Relaxed structures from a DFT study of the Σ3 (55-1)/(117)[1-10] asymmetric tilt grain boundary in CsCl-type NiAl

They can include metastable forms and reference structures, such as a clean host or a free molecule. Learned potentials proposed many of the starting structures, and made any amorphous part.

One form of the boundary (63 Al and 63 Ni atoms), relaxed in r2SCAN:
126
Lattice="4.05 0 0 -2.025 14.4613 -0.0099 0 4.4708 25.8266" pbc="T T T"
Ni 2.025 0 0
Al 0 1.417 0.183
Ni 2.025 2.834 0.402
Al 0 4.247 0.606
Ni 2.025 5.681 0.793
Al 0 7.079 1.028
Ni 2.025 8.479 1.198
Al 0 9.918 1.39
Ni 2.025 11.335 1.614
Al 0 12.76 1.804
Ni 2.025 14.215 2.039
Al 2.025 1.138 2.179
Ni 0 2.517 2.446
Al 2.025 3.978 2.571
Ni 0 5.357 2.837
Al 2.025 6.787 3.023
Ni 0 8.244 3.231
Al 2.025 9.639 3.379
Ni 0 11.024 3.595
Al 2.025 12.527 3.795
Ni 0 13.945 3.928
Ni 2.025 2.313 4.28
Al 0 0.829 4.445
Al 0 3.62 4.659
Ni 2.025 5 4.811
Al 0 6.565 5.002
Ni 2.025 8.005 5.124
Ni 2.025 10.828 5.475
Al 0 9.346 5.645
Al 0 12.187 5.671
Ni 0 15.132 6.076
Ni 2.025 13.398 6.256
Ni 0 4.884 6.681
Al 2.025 3.207 6.751
Al 2.025 6.204 6.866
Ni 2.025 9.143 7.265
Al 2.025 15.599 7.292
Ni 0 7.431 7.458
Al 0 13.594 7.847
Al 2.025 11.545 7.917
Ni 0 3.23 8.423
Al 0 9.638 8.503
Ni 0 15.907 8.672
Al 2.025 7.63 9.044
Al 0 5.608 9.124
Ni 2.025 13.8 9.134
Ni 0 11.867 9.552
Al 2.025 3.691 9.659
Ni 2.025 9.946 9.868
Al 2.025 16.077 10.142
Ni 0 7.849 10.329
Al 0 14.154 10.533
Ni 2.025 5.9 10.744
Al 2.025 12.155 10.918
Ni 0 3.962 11.06
Al 0 10.145 11.313
Ni 0 16.417 11.488
Al 2.025 8.201 11.726
Ni 2.025 14.408 11.944
Al 0 6.194 12.102
Ni 0 12.44 12.324
Al 2.025 4.189 12.51
Ni 2.025 10.46 12.699
Al 2.025 16.688 12.905
Ni 0 8.454 13.131
Al 0 14.725 13.32
Ni 2.025 6.474 13.505
Al 2.025 12.72 13.728
Ni 0 4.506 13.886
Al 0 10.714 14.103
Ni 2.025 2.497 14.342
Al 2.025 8.769 14.517
Ni 2.025 14.953 14.77
Al 0 6.76 14.911
Ni 0 13.015 15.085
Al 2.025 4.761 15.297
Ni 2.025 11.066 15.501
Al 0 2.837 15.688
Ni 0 8.968 15.962
Al 0 15.224 16.17
Ni 2.025 7.047 16.277
Ni 0 5.115 16.695
Al 2.025 13.307 16.706
Al 0 11.284 16.786
Ni 2.025 3.007 17.158
Al 2.025 9.277 17.326
Ni 2.025 15.684 17.407
Al 0 7.37 17.912
Al 2.025 5.321 17.983
Ni 2.025 11.483 18.371
Al 0 3.316 18.538
Ni 0 9.771 18.564
Al 0 12.711 18.964
Ni 2.025 14.03 19.149
Al 0 15.707 19.079
Ni 0 5.517 19.574
Ni 2.025 3.783 19.754
Al 2.025 6.728 20.159
Al 2.025 9.569 20.185
Ni 0 8.086 20.355
Ni 0 10.91 20.706
Al 2.025 12.349 20.828
Ni 0 13.914 21.018
Al 2.025 15.295 21.17
Al 2.025 18.085 21.384
Ni 0 16.602 21.549
Ni 2.025 4.969 21.902
Al 0 6.387 22.034
Ni 2.025 7.891 22.234
Al 0 9.276 22.45
Ni 2.025 10.671 22.599
Al 0 12.128 22.807
Ni 2.025 13.558 22.993
Al 0 14.936 23.259
Ni 2.025 16.397 23.384
Al 0 17.777 23.651
Ni 0 4.699 23.791
Al 2.025 6.155 24.026
Ni 0 7.58 24.215
Al 2.025 8.997 24.439
Ni 0 10.435 24.631
Al 2.025 11.835 24.802
Ni 0 13.233 25.036
Al 2.025 14.667 25.224
Ni 0 16.081 25.428
Al 2.025 17.498 25.647

One form of the boundary (126 Al and 126 Ni atoms), relaxed in r2SCAN:
252
Lattice="8.0999 0 0.002 -2.025 14.4613 -0.0099 -0.0077 4.4828 25.8121" pbc="T T T"
Ni 6.076 0.001 0.006
Ni 0.006 14.443 -0.003
Al 0 1.423 0.194
Al 4.05 1.422 0.195
Ni 2.026 2.838 0.423
Ni 6.075 2.84 0.406
Al 0.002 4.253 0.612
Al 4.049 4.254 0.611
Ni 2.027 5.684 0.802
Ni 6.075 5.688 0.783
Al 0.001 7.077 1.032
Al 4.05 7.083 1.027
Ni 2.021 8.483 1.199
Ni 6.079 8.484 1.198
Al 0.001 9.925 1.4
Al 4.05 9.917 1.379
Ni 2.029 11.335 1.603
Ni 6.072 11.331 1.605
Al 0 12.744 1.786
Al 4.051 12.756 1.799
Ni 2.022 14.199 2.016
Ni 6.08 14.201 2.016
Al 2.025 1.136 2.184
Al 6.075 1.129 2.193
Ni 0.008 2.53 2.45
Ni 4.042 2.527 2.45
Al 2.026 3.971 2.595
Al 6.074 3.997 2.561
Ni 0.005 5.355 2.848
Ni 4.045 5.361 2.845
Al 2.026 6.79 3.026
Al 6.074 6.792 3.016
Ni 0.001 8.246 3.232
Ni 4.049 8.256 3.229
Al 2.019 9.649 3.374
Al 6.082 9.643 3.378
Ni -0.001 11.048 3.635
Ni 4.051 11.017 3.585
Al 2.02 12.513 3.785
Al 6.08 12.513 3.784
Ni 0 13.926 3.916
Ni 4.05 13.884 3.967
Al 4.131 0.847 4.346
Al 8.019 0.847 4.346
Ni 6.074 2.372 4.272
Ni 2.025 2.245 4.351
Al 0.01 3.62 4.679
Al 4.039 3.622 4.677
Ni 2.024 5 4.821
Ni 6.074 5.02 4.809
Al 0.003 6.574 5
Al 4.046 6.576 4.998
Ni 2.021 8.025 5.12
Ni 6.078 8 5.123
Ni 2.023 10.837 5.475
Ni 6.076 10.837 5.473
Al 4.052 9.343 5.633
Al -0.003 9.353 5.646
Al 4.05 12.137 5.695
Al -0.001 12.171 5.8
Al -0.001 14.984 6.038
Ni 2.055 13.471 6.145
Ni 6.043 13.473 6.145
Ni 4.049 15.192 6.065
Ni -0.004 4.91 6.685
Ni 4.053 4.914 6.686
Al 6.074 3.236 6.756
Al 2.025 3.314 6.788
Al 2.026 6.24 6.858
Al 6.073 6.22 6.869
Ni 2.02 9.171 7.266
Ni 6.078 9.177 7.264
Al 2.117 15.569 7.388
Al 5.982 15.568 7.388
Ni -0.003 7.449 7.451
Ni 4.052 7.463 7.455
Ni -0.003 13.453 7.808
Al 4.048 13.608 7.833
Al 1.938 11.621 7.9
Al 6.16 11.623 7.899
Ni -0.002 3.239 8.42
Ni 4.049 3.241 8.419
Al -0.001 9.634 8.513
Al 4.049 9.69 8.472
Ni 0 15.913 8.539
Ni 4.049 15.933 8.734
Al 2.023 7.647 9.039
Al 6.074 7.651 9.035
Al 0.006 5.615 9.116
Al 4.042 5.623 9.117
Ni 2.023 13.796 9.139
Ni 6.073 13.796 9.138
Ni 4.049 11.889 9.535
Ni 0 11.821 9.605
Al 2.025 3.657 9.667
Al 6.073 3.724 9.652
Ni 2.038 9.959 9.854
Ni 6.062 9.966 9.853
Al -2.001 16.081 10.139
Al 2 16.084 10.143
Ni -0.002 7.836 10.331
Ni 4.049 7.882 10.312
Al -0.001 14.148 10.438
Al 4.048 14.163 10.525
Ni 2.023 5.896 10.731
Ni 6.072 5.923 10.737
Al 2.031 12.158 10.918
Al 6.068 12.162 10.916
Ni 0.006 3.963 11.055
Ni 4.043 3.975 11.054
Al 0 10.14 11.313
Al 4.049 10.165 11.304
Ni -0.001 16.397 11.521
Ni 4.05 16.44 11.477
Al 2.027 8.206 11.716
Al 6.071 8.214 11.717
Ni 2.007 14.409 11.935
Ni 6.09 14.413 11.933
Al -0.001 6.194 12.096
Al 4.047 6.21 12.086
Ni 0 12.446 12.318
Ni 4.05 12.457 12.325
Al 2.026 4.191 12.512
Al 6.074 4.212 12.498
Ni 2.025 10.462 12.697
Ni 6.073 10.472 12.697
Al -2.026 16.694 12.898
Al 2.024 16.694 12.898
Ni 0 8.456 13.118
Ni 4.048 8.465 13.118
Al 0 14.715 13.317
Al 4.048 14.737 13.303
Ni 2.024 6.471 13.49
Ni 6.074 6.481 13.497
Al 2.026 12.718 13.729
Al 6.074 12.733 13.719
Ni -0.016 4.514 13.882
Ni 4.067 4.518 13.88
Al 0.003 10.713 14.098
Al 4.046 10.721 14.099
Ni 6.075 2.53 14.294
Ni -0.002 16.949 14.328
Al 2.025 8.762 14.511
Al 6.073 8.788 14.502
Ni 2.03 14.953 14.761
Ni 6.068 14.964 14.76
Al 0.006 6.765 14.899
Al 4.042 6.769 14.897
Ni 0.001 13.004 15.078
Ni 4.051 13.031 15.084
Al 2.026 4.765 15.29
Al 6.074 4.779 15.377
Ni 2.025 11.046 15.503
Ni 6.075 11.091 15.484
Al 4.074 2.844 15.672
Al 8.075 2.846 15.676
Ni 0.012 8.961 15.962
Ni 4.035 8.968 15.961
Al 4.049 15.27 16.148
Ni 6.074 7.106 16.21
Al 0 15.203 16.163
Ni 2.024 7.038 16.28
Ni 0.001 5.131 16.677
Ni 4.051 5.131 16.676
Al 2.032 13.304 16.698
Al 6.067 13.312 16.699
Al 0 11.276 16.78
Al 4.05 11.28 16.776
Ni 2.024 2.994 17.081
Ni 6.074 3.014 17.276
Al 2.024 9.237 17.343
Al 6.074 9.293 17.302
Ni 2.024 15.687 17.396
Ni 6.076 15.688 17.395
Al -0.087 7.304 17.916
Al 4.135 7.306 17.915
Al 2.025 5.319 17.982
Ni 6.076 5.474 18.007
Al 0.092 3.36 18.427
Al 3.957 3.359 18.427
Ni 2.022 11.464 18.36
Ni 6.077 11.478 18.364
Ni 4.053 9.756 18.549
Ni -0.005 9.751 18.551
Al 0.001 12.707 18.946
Al 4.047 12.687 18.957
Al 4.049 15.613 19.027
Ni 2.021 14.013 19.129
Ni 6.077 14.018 19.13
Al -0.001 15.691 19.059
Ni 0.031 5.454 19.67
Ni 4.019 5.456 19.67
Ni 2.025 3.735 19.75
Al 6.074 3.943 19.777
Al 6.075 6.756 20.015
Al 2.024 6.79 20.12
Al 2.021 9.584 20.182
Al 6.077 9.574 20.169
Ni -0.003 8.091 20.342
Ni 4.051 8.091 20.34
Ni -0.004 10.927 20.692
Ni 4.052 10.903 20.695
Al 2.027 12.351 20.817
Al 6.071 12.353 20.815
Ni 0 13.907 21.006
Ni 4.049 13.927 20.994
Al 2.034 15.305 21.138
Al 6.064 15.308 21.136
Ni -0.001 16.555 21.543
Ni 4.048 16.683 21.464
Al -1.945 18.08 21.469
Al 1.943 18.08 21.469
Ni 2.023 5.043 21.848
Ni 6.073 5.001 21.899
Al -0.007 6.414 22.031
Al 4.054 6.414 22.03
Ni 2.022 7.91 22.23
Ni 6.075 7.879 22.18
Al -0.008 9.285 22.437
Al 4.055 9.279 22.441
Ni 2.024 10.671 22.586
Ni 6.072 10.681 22.583
Al -0.001 12.135 22.799
Al 4.048 12.137 22.789
Ni 2.029 13.566 22.97
Ni 6.068 13.572 22.967
Al 4.047 14.956 23.22
Al 0 14.93 23.254
Ni 2.031 16.401 23.365
Ni 6.066 16.397 23.365
Al -0.002 17.798 23.622
Al 4.048 17.792 23.631
Ni -0.006 4.726 23.799
Ni 4.051 4.728 23.799
Al 2.022 6.171 24.016
Al 6.074 6.183 24.029
Ni 0.002 7.596 24.21
Ni 4.045 7.592 24.212
Al 2.023 9.01 24.436
Al 6.073 9.002 24.415
Ni -0.006 10.443 24.617
Ni 4.052 10.444 24.616
Al 2.024 11.845 24.788
Al 6.072 11.85 24.783
Ni -0.001 13.239 25.032
Ni 4.047 13.243 25.013
Al 2.025 14.673 25.204
Al 6.072 14.674 25.203
Ni -0.001 16.087 25.409
Ni 4.048 16.089 25.392
Al 2.023 17.505 25.62
Al 6.073 17.504 25.621

One form of the boundary (62 Al and 62 Ni atoms), relaxed in r2SCAN:
124
Lattice="4.05 0 0 -2.025 14.4613 0.0065 2.025 6.4957 25.5142" pbc="T T T"
Al 1.012 8.682 0.216
Ni -1.012 10.058 0.452
Al 1.012 11.486 0.642
Ni -1.012 12.926 0.814
Al 1.012 14.325 1.025
Ni 1.012 1.275 1.197
Al 3.037 2.694 1.37
Ni 1.012 4.085 1.552
Al 3.037 5.533 1.786
Ni 1.012 6.98 1.92
Al 3.037 8.304 2.283
Ni 1.012 9.71 2.475
Al -1.012 11.222 2.584
Ni 1.012 12.622 2.84
Al -1.012 14.046 3.026
Ni 3.037 1.049 3.241
Al 1.012 2.428 3.407
Ni 3.037 3.825 3.581
Al 1.012 5.304 3.617
Ni 3.037 9.61 4.303
Al 1.012 8.013 4.399
Al 1.012 10.866 4.664
Ni -1.012 12.263 4.814
Al 1.012 13.802 5.005
Al 3.037 5.568 5.223
Ni -1.012 15.207 5.164
Ni 1.012 3.768 5.436
Al 3.037 2.123 5.553
Ni 3.037 7.924 6.003
Ni 1.012 6.229 6.232
Ni 1.012 12.128 6.685
Al 3.037 10.462 6.755
Al -1.012 13.417 6.9
Ni 3.037 4.005 6.973
Ni 1.012 2.059 7.265
Al 1.012 8.401 7.254
Ni 1.012 14.7 7.417
Al 3.037 6.351 7.792
Al 1.012 4.399 8.11
Ni 1.012 10.474 8.421
Al 3.037 2.353 8.633
Ni 3.037 8.681 8.661
Al -1.012 14.907 9.038
Ni 1.012 6.695 9.143
Al 1.012 12.869 9.127
Ni 3.037 4.663 9.578
Al 3.037 10.935 9.677
Ni 1.012 2.7 9.987
Al 1.012 8.909 10.17
Ni 1.012 15.085 10.39
Al 3.037 6.968 10.535
Ni 3.037 13.162 10.752
Al 1.012 4.971 10.942
Ni 1.012 11.227 11.06
Al 3.037 2.95 11.378
Ni 3.037 9.224 11.548
Al 3.037 15.437 11.78
Ni 1.012 7.24 11.961
Al 1.012 13.427 12.159
Ni 3.037 5.259 12.321
Al 3.037 11.453 12.555
Ni 1.012 3.254 12.756
Al 1.012 9.515 12.956
Ni 1.012 15.709 13.19
Al 3.037 7.542 13.352
Ni 3.037 13.728 13.55
Al 1.012 5.531 13.732
Ni 1.012 11.745 13.964
Al 1.012 18.018 14.134
Ni 3.037 9.742 14.452
Al 3.037 15.997 14.569
Ni 1.012 7.807 14.759
Al 1.012 14 14.976
Ni 3.037 5.883 15.122
Al 3.037 12.059 15.342
Ni 3.037 18.269 15.525
Al 1.012 10.033 15.834
Ni 1.012 16.305 15.933
Al 3.037 8.099 16.384
Ni 3.037 14.273 16.368
Al 5.062 6.062 16.474
Ni 1.012 12.288 16.85
Al 1.012 18.616 16.878
Ni 3.037 10.494 17.09
Al 3.037 16.57 17.402
Al 1.012 14.617 17.72
Ni 3.037 6.269 18.094
Ni 3.037 18.91 18.247
Al 3.037 12.567 18.257
Ni 1.012 16.964 18.538
Al 5.062 7.551 18.612
Ni 3.037 8.84 18.827
Al 1.012 10.506 18.756
Ni 3.037 14.74 19.28
Ni 1.012 13.045 19.508
Al 1.012 18.845 19.958
Ni 3.037 17.2 20.075
Ni 5.062 5.762 20.347
Al 1.012 15.4 20.288
Al 3.037 7.166 20.507
Ni 5.062 8.705 20.697
Al 3.037 10.102 20.847
Al 3.037 12.956 21.112
Ni 1.012 11.359 21.208
Al 3.037 15.664 21.894
Ni 1.012 17.143 21.93
Al 3.037 18.54 22.104
Ni 1.012 19.92 22.27
Al 5.062 6.922 22.485
Ni 3.037 8.346 22.671
Al 5.062 9.746 22.928
Ni 3.037 11.258 23.036
Al 1.012 12.664 23.229
Ni 3.037 13.988 23.591
Al 1.012 15.435 23.726
Ni 3.037 16.884 23.959
Al 1.012 18.274 24.142
Ni 3.037 19.694 24.315
Al 3.037 6.644 24.487
Ni 5.062 8.043 24.697
Al 3.037 9.482 24.869
Ni 5.062 10.91 25.059
Al 3.037 12.286 25.295
Ni 1.012 13.726 25.514

One form of the boundary (63 Al and 63 Ni atoms), relaxed in r2SCAN:
126
Lattice="4.05 0 0 -2.025 14.4613 0.0161 -2.025 2.7891 25.7946" pbc="T T T"
Ni 0 0 0
Al 2.025 1.418 0.231
Ni 0 2.818 0.469
Al 2.025 4.225 0.636
Ni 0 5.647 0.812
Al 2.025 7.068 1
Ni 0 8.506 1.191
Al 2.025 9.97 1.36
Ni 0 11.367 1.572
Al 2.025 12.767 1.769
Ni 0 14.189 1.999
Al 0 1.103 2.243
Ni 2.025 2.529 2.51
Al 0 3.955 2.683
Ni 2.025 5.294 2.843
Al 0 6.783 2.982
Ni 2.025 8.281 3.115
Al 0 9.679 3.333
Ni 2.025 11.131 3.618
Al 0 12.515 3.745
Ni -2.025 13.826 4.037
Al 2.025 0.809 4.311
Ni 0 2.224 4.372
Al 2.025 6.621 4.83
Al 2.025 3.529 4.887
Ni 0 5.14 4.87
Ni 0 8.031 5.1
Al 2.025 9.41 5.332
Ni 0 10.881 5.419
Ni 0 13.467 6.001
Al -2.025 14.921 6.147
Al -2.025 12.039 6.258
Ni 2.025 5.151 6.569
Ni 0 3.256 6.684
Ni 2.025 1.477 6.921
Al 0 9.321 7.141
Al 2.025 7.479 7.377
Al 0 5.552 7.665
Ni 0 11.661 7.855
Al 2.025 3.5 8.176
Ni 2.025 9.795 8.328
Al 0 1.61 8.5
Al 0 14.039 8.532
Ni 0 7.733 8.889
Ni 2.025 5.797 9.156
Al -2.025 12.091 9.179
Ni 0 3.837 9.511
Al 0 10.08 9.737
Ni 2.025 1.746 9.875
Al 2.025 8.082 10.166
Ni -2.025 14.332 10.217
Ni 0 12.429 10.515
Al 0 6.041 10.579
Al 2.025 4.063 10.932
Ni -2.025 10.374 11.086
Al 0 2.115 11.286
Ni 0 8.347 11.556
Al 0 14.596 11.656
Ni 2.025 6.333 11.952
Al -2.025 12.644 12.019
Ni 0 4.347 12.344
Al 0 10.684 12.439
Ni 2.025 2.385 12.725
Al -2.025 8.64 12.896
Ni -2.025 14.894 13.067
Al 0 6.595 13.352
Ni 0 12.932 13.448
Al 2.025 4.635 13.772
Ni -2.025 10.946 13.84
Al 0 2.684 14.135
Ni 0 8.932 14.236
Al 0 15.164 14.505
Ni 2.025 6.905 14.706
Al -2.025 13.216 14.859
Al 0 11.239 15.213
Ni 0 4.85 15.277
Ni 2.025 2.947 15.574
Al -2.025 9.197 15.625
Ni -2.025 15.533 15.917
Al 0 7.199 16.055
Ni 0 13.442 16.281
Al 2.025 5.188 16.612
Ni -2.025 11.482 16.636
Ni 0 9.546 16.902
Al 0 3.24 17.259
Al 0 15.669 17.291
Ni -2.025 7.484 17.463
Al -2.025 13.779 17.615
Ni 0 5.618 17.937
Al 0 11.728 18.126
Al -2.025 9.8 18.414
Al 0 7.959 18.651
Ni -2.025 15.802 18.871
Ni 0 14.023 19.108
Ni -2.025 12.128 19.222
Al 2.025 5.24 19.533
Al 2.025 2.358 19.644
Ni 0 3.813 19.79
Ni 0 6.398 20.372
Al -2.025 7.869 20.46
Ni 0 9.248 20.692
Ni 0 12.139 20.921
Al -2.025 13.751 20.905
Al -2.025 10.658 20.961
Ni 0 15.055 21.42
Al -2.025 16.47 21.481
Ni 2.025 3.454 21.754
Al 0 4.764 22.046
Ni -2.025 6.149 22.173
Al 0 7.6 22.459
Ni -2.025 8.998 22.677
Al 0 10.496 22.809
Ni -2.025 11.985 22.948
Al 0 13.324 23.109
Ni -2.025 14.75 23.282
Al 0 16.176 23.548
Ni 0 3.091 23.792
Al -2.025 4.512 24.022
Ni 0 5.912 24.22
Al -2.025 7.309 24.431
Ni 0 8.773 24.601
Al -2.025 10.211 24.792
Ni 0 11.633 24.979
Al -2.025 13.054 25.155
Ni 0 14.461 25.322
Al -2.025 15.862 25.56
